Relaxed surfaces of HfN2Zn (P3m1)

Miller indices refer to the conventional cell with roughly a = 3.3 Å, c = 5.3 Å. A slab's termination, or an adsorbate's site, needn't be the most stable one. Unless it was free, the lattice is the bulk crystal's, which may come from another functional.

A (11-20) slab with C added as an adsorbate (1 C, 5 Hf, 10 N and 5 Zn atoms), relaxed in RPBE with the first 12 atoms held:
21
Lattice="5.3723 0 0 0 5.7002 0 0 0 21.5821" pbc="T T F"
Zn 2.607 3.04 6.026
N 1.025 4.038 6.181
N 4.048 1.837 6.317
Hf 5.298 0.08 6.445
N 1.068 1.064 7.821
Hf 0.032 2.989 7.777
N 4.214 4.877 7.949
Zn 3.036 0.965 7.965
Hf 0.203 0.077 9.541
N 4.095 2.006 9.541
Zn 3.031 3.788 9.541
N 1.086 3.861 9.541
N 4.23 4.895 11.124
N 1.104 1.033 11.218
Zn 3.052 0.966 11.243
Hf 5.327 2.968 11.183
Hf 0.031 0.134 12.673
N 4.206 1.836 12.794
N 1.093 3.812 12.804
C 1.726 4.537 13.642
Zn 3.302 3.256 13.66

A (11-20) slab (5 Hf, 10 N and 5 Zn atoms), relaxed in RPBE with the first 12 atoms held:
20
Lattice="5.3723 0 0 0 5.7002 0 0 0 21.5821" pbc="T T F"
Zn 2.607 3.04 6.026
N 1.025 4.038 6.181
N 4.048 1.837 6.317
Hf 5.298 0.08 6.445
N 1.068 1.064 7.821
Hf 0.032 2.989 7.777
N 4.214 4.877 7.949
Zn 3.036 0.965 7.965
Hf 0.203 0.077 9.541
N 4.095 2.006 9.541
Zn 3.031 3.788 9.541
N 1.086 3.861 9.541
Zn 3.036 0.964 11.116
N 4.215 4.877 11.133
N 1.069 1.063 11.261
Hf 0.032 2.986 11.305
Hf 5.299 0.078 12.638
N 4.05 1.836 12.768
N 1.026 4.036 12.901
Zn 2.607 3.037 13.056
